Relaxed structures: Fm-3m Pt(100) on I4/mmm Ba4Sb2O(001)

18 cells of Pt(100) on 5 of Ba4Sb2O(001), with [010] along [2-10]; the film is strained by −0.5% and −0.5% in the plane and +1.0% along its normal. The learned potential PET-MAD placed the film on the substrate, for up to three pairs of terminations. DFT then relaxed up to 6 Å on each side of the interface, with the rest of the substrate held and the rest of the film rigid, and the same atoms of each slab alone.

The interface (Ba60O15Pt108Sb30), relaxed in r2SCAN+rVV10:
213
Lattice="5.2513 10.5025 0 -10.5025 5.2513 0 0 0 50.4" pbc="T T F"
Ba 0 0.003 7.001
Ba -5.252 5.254 7.001
Ba 0 5.254 7.001
Ba -5.252 10.506 7.001
Ba 0 10.506 7.001
Sb -2.625 2.626 7.568
Sb -7.876 7.878 7.568
Sb -2.625 7.878 7.568
Sb 2.627 7.878 7.568
Sb -2.625 13.129 7.568
O -10.497 5.254 9.637
O -5.246 5.254 9.637
O 0.006 5.254 9.637
O -5.246 10.505 9.637
O 0.005 10.505 9.637
Ba -5.249 2.629 9.988
Ba 0.003 2.629 9.988
Ba -7.879 5.251 9.986
Ba -2.628 5.251 9.986
Ba 2.623 5.251 9.986
Ba -5.249 7.88 9.988
Ba 0.003 7.88 9.988
Ba -2.628 10.502 9.986
Ba 2.623 10.502 9.986
Ba -5.249 13.131 9.988
Sb -2.626 2.626 12.623
Sb -7.877 7.877 12.623
Sb -2.626 7.877 12.623
Sb 2.626 7.877 12.623
Sb -2.626 13.128 12.623
Ba 0 0 13.223
Ba -5.251 5.251 13.223
Ba 0 5.251 13.223
Ba -5.251 10.502 13.223
Ba 0 10.502 13.223
Ba -2.626 2.626 16.122
Ba -7.877 7.877 16.122
Ba -2.626 7.877 16.122
Ba 2.626 7.877 16.122
Ba -2.626 13.128 16.122
Sb 0 0 16.721
Sb -5.251 5.251 16.721
Sb 0 5.251 16.721
Sb -5.251 10.502 16.721
Sb 0 10.502 16.721
Ba -5.251 2.626 19.23
O -2.626 2.626 19.23
Ba 0 2.626 19.23
Ba -7.877 5.251 19.23
Ba -2.626 5.251 19.23
Ba 2.626 5.251 19.23
O -7.877 7.877 19.23
Ba -5.251 7.877 19.23
O -2.626 7.877 19.23
Ba 0 7.877 19.23
O 2.626 7.877 19.23
Ba -2.626 10.502 19.23
Ba 2.626 10.502 19.23
Ba -5.251 13.128 19.23
O -2.626 13.128 19.23
Sb 0 0 21.738
Sb -5.251 5.251 21.738
Sb 0 5.251 21.738
Sb -5.251 10.502 21.738
Sb 0 10.502 21.738
Ba -2.626 2.626 22.338
Ba -7.877 7.877 22.338
Ba -2.626 7.877 22.338
Ba 2.626 7.877 22.338
Ba -2.626 13.128 22.338
Ba 0 0 25.237
Ba -5.251 5.251 25.237
Ba 0 5.251 25.237
Ba -5.251 10.502 25.237
Ba 0 10.502 25.237
Sb -2.626 2.626 25.837
Sb -7.877 7.877 25.837
Sb -2.626 7.877 25.837
Sb 2.626 7.877 25.837
Sb -2.626 13.128 25.837
O -5.256 5.245 27.94
O -0.02 0.032 27.994
O -0.006 5.228 27.954
O -5.252 10.517 27.967
O 0.043 10.489 27.986
Ba 0.071 2.643 28.229
Ba -7.855 5.232 28.211
Ba -2.662 5.269 28.192
Ba -0.024 7.857 28.23
Ba 2.639 5.324 28.329
Ba -5.306 7.908 28.282
Ba 2.645 10.439 28.313
Ba -2.622 10.48 28.258
Ba -5.209 13.131 28.287
Ba 0.018 13.099 28.273
Sb -2.72 7.779 30.73
Sb -2.516 13.118 30.715
Sb 2.689 7.789 31.044
Sb -7.841 8.086 31.037
Ba -0.116 5.31 31.146
Ba -10.235 5.319 31.217
Ba -5.394 5.352 31.156
Ba -0.088 10.209 31.206
Ba -5.135 10.59 31.205
Sb -2.939 2.699 31.741
Pt 1.325 2.733 33.343
Pt -3.003 7.162 33.287
Pt -2.168 13.255 33.318
Pt 3.082 6.269 33.353
Pt -6.541 8.841 33.405
Pt 2.229 8.928 33.395
Pt -1.2 1.828 33.507
Pt -2.138 4.555 33.501
Pt -4.786 3.603 33.569
Pt -8.227 5.37 33.62
Pt -0.401 7.997 33.582
Pt 1.358 11.49 33.567
Pt -4.752 12.415 33.642
Pt -3.851 9.719 33.684
Pt -1.325 10.634 33.736
Pt 0.497 5.406 33.788
Pt -5.658 6.285 33.77
Pt -5.644 14.951 33.769
Pt -0.376 3.594 35.543
Pt -8.222 9.742 35.513
Pt 0.522 9.758 35.542
Pt -5.688 10.609 35.48
Pt 0.486 1.04 35.554
Pt -3 2.76 35.586
Pt -6.498 4.446 35.566
Pt -3.862 5.391 35.55
Pt -1.322 6.241 35.561
Pt -7.432 7.157 35.576
Pt 1.379 7.171 35.561
Pt 3.953 7.949 35.573
Pt -4.756 8.018 35.573
Pt -2.124 8.828 35.607
Pt 3.094 10.624 35.577
Pt -3.041 11.531 35.602
Pt -0.401 12.39 35.571
Pt -3.843 14.137 35.607
Pt -1.254 1.883 37.541
Pt 1.365 2.756 37.539
Pt -4.762 3.621 37.546
Pt -2.139 4.502 37.542
Pt -8.256 5.383 37.549
Pt 0.492 5.372 37.522
Pt 3.11 6.241 37.531
Pt -5.635 6.257 37.531
Pt -0.382 7.996 37.548
Pt -6.524 8.889 37.529
Pt 2.236 8.868 37.54
Pt -3.902 9.745 37.534
Pt 4.861 9.754 37.543
Pt -1.262 10.63 37.54
Pt 1.37 11.497 37.544
Pt -4.773 12.371 37.539
Pt -3.009 7.12 37.553
Pt -2.137 13.258 37.555
Pt 0.489 0.999 39.508
Pt -3.012 2.75 39.508
Pt -0.387 3.625 39.508
Pt -6.513 4.5 39.508
Pt 2.239 4.5 39.508
Pt -3.887 5.375 39.508
Pt -1.262 6.25 39.508
Pt -7.388 7.126 39.508
Pt 1.364 7.126 39.508
Pt -4.763 8.001 39.508
Pt 3.99 8.001 39.508
Pt -2.137 8.876 39.508
Pt 0.489 9.751 39.508
Pt -5.638 10.627 39.508
Pt 3.114 10.627 39.508
Pt -3.012 11.502 39.508
Pt -0.386 12.377 39.508
Pt -3.887 14.127 39.508
Pt -1.262 1.874 41.486
Pt 1.364 2.749 41.486
Pt -4.763 3.624 41.486
Pt -2.137 4.499 41.486
Pt -8.263 5.375 41.486
Pt 0.489 5.375 41.486
Pt -5.638 6.25 41.486
Pt 3.114 6.25 41.486
Pt -3.012 7.125 41.486
Pt -0.387 8 41.486
Pt -6.513 8.875 41.486
Pt 2.239 8.875 41.486
Pt -3.887 9.751 41.486
Pt 4.865 9.751 41.486
Pt -1.262 10.626 41.486
Pt 1.364 11.501 41.486
Pt -4.763 12.376 41.486
Pt -2.137 13.252 41.486
Pt 0.488 1 43.414
Pt -3.013 2.751 43.414
Pt -0.388 3.626 43.414
Pt -6.514 4.501 43.414
Pt 2.238 4.501 43.414
Pt -3.889 5.377 43.414
Pt -1.263 6.252 43.414
Pt -7.389 7.127 43.414
Pt 1.363 7.127 43.414
Pt -4.764 8.002 43.414
Pt 3.988 8.002 43.414
Pt -2.138 8.877 43.414
Pt 0.488 9.753 43.414
Pt -5.639 10.628 43.414
Pt 3.113 10.628 43.414
Pt -3.013 11.503 43.414
Pt -0.388 12.378 43.414
Pt -3.889 14.129 43.414

The strained slab of Fm-3m Pt(100) alone (Pt108), relaxed in r2SCAN+rVV10:
108
Lattice="5.2513 10.5025 0 -10.5025 5.2513 0 0 0 23.04" pbc="T T F"
Pt -1.256 1.874 6.646
Pt 1.37 2.749 6.646
Pt -4.757 3.624 6.646
Pt -2.131 4.5 6.646
Pt -8.258 5.375 6.646
Pt 0.494 5.375 6.646
Pt -5.632 6.25 6.646
Pt 3.12 6.25 6.646
Pt -3.007 7.125 6.646
Pt -0.381 8.001 6.646
Pt -6.507 8.876 6.646
Pt 2.245 8.876 6.646
Pt -3.882 9.751 6.646
Pt 4.87 9.751 6.646
Pt -1.256 10.626 6.646
Pt 1.37 11.501 6.646
Pt -4.757 12.377 6.646
Pt -2.131 13.252 6.646
Pt 0.495 0.998 8.575
Pt -3.006 2.748 8.575
Pt -0.381 3.624 8.575
Pt -6.507 4.499 8.575
Pt 2.245 4.499 8.575
Pt -3.882 5.374 8.575
Pt -1.256 6.249 8.575
Pt -7.382 7.125 8.575
Pt 1.37 7.125 8.575
Pt -4.757 8 8.575
Pt 3.995 8 8.575
Pt -2.131 8.875 8.575
Pt 0.494 9.75 8.575
Pt -5.632 10.625 8.575
Pt 3.12 10.625 8.575
Pt -3.006 11.501 8.575
Pt -0.381 12.376 8.575
Pt -3.882 14.126 8.575
Pt -1.256 1.872 10.537
Pt 1.37 2.748 10.537
Pt -4.756 3.623 10.537
Pt -2.131 4.498 10.537
Pt -8.257 5.373 10.537
Pt 0.495 5.373 10.537
Pt -5.632 6.248 10.537
Pt 3.121 6.248 10.537
Pt -3.006 7.124 10.537
Pt -0.38 7.999 10.537
Pt -6.507 8.874 10.537
Pt 2.245 8.874 10.537
Pt -3.881 9.749 10.537
Pt 4.871 9.749 10.537
Pt -1.256 10.624 10.537
Pt 1.37 11.5 10.537
Pt -4.756 12.375 10.537
Pt -2.131 13.25 10.537
Pt 0.495 0.997 12.505
Pt -3.006 2.747 12.505
Pt -0.38 3.622 12.505
Pt -6.507 4.497 12.505
Pt 2.246 4.497 12.505
Pt -3.881 5.373 12.505
Pt -1.255 6.248 12.505
Pt -7.382 7.123 12.505
Pt 1.37 7.123 12.505
Pt -4.756 7.998 12.505
Pt 3.996 7.998 12.505
Pt -2.131 8.873 12.505
Pt 0.495 9.749 12.505
Pt -5.631 10.624 12.505
Pt 3.121 10.624 12.505
Pt -3.006 11.499 12.505
Pt -0.38 12.374 12.505
Pt -3.881 14.125 12.505
Pt -1.255 1.871 14.483
Pt 1.37 2.746 14.483
Pt -4.756 3.622 14.483
Pt -2.131 4.497 14.483
Pt -8.257 5.372 14.483
Pt 0.495 5.372 14.483
Pt -5.631 6.247 14.483
Pt 3.121 6.247 14.483
Pt -3.006 7.122 14.483
Pt -0.38 7.997 14.483
Pt -6.507 8.873 14.483
Pt 2.246 8.873 14.483
Pt -3.881 9.748 14.483
Pt 4.871 9.748 14.483
Pt -1.255 10.623 14.483
Pt 1.37 11.498 14.483
Pt -4.756 12.373 14.483
Pt -2.131 13.249 14.483
Pt 0.494 0.998 16.412
Pt -3.007 2.748 16.412
Pt -0.381 3.623 16.412
Pt -6.508 4.499 16.412
Pt 2.244 4.499 16.412
Pt -3.882 5.374 16.412
Pt -1.256 6.249 16.412
Pt -7.383 7.124 16.412
Pt 1.369 7.124 16.412
Pt -4.757 7.999 16.412
Pt 3.995 7.999 16.412
Pt -2.132 8.875 16.412
Pt 0.494 9.75 16.412
Pt -5.633 10.625 16.412
Pt 3.119 10.625 16.412
Pt -3.007 11.5 16.412
Pt -0.381 12.376 16.412
Pt -3.882 14.126 16.412
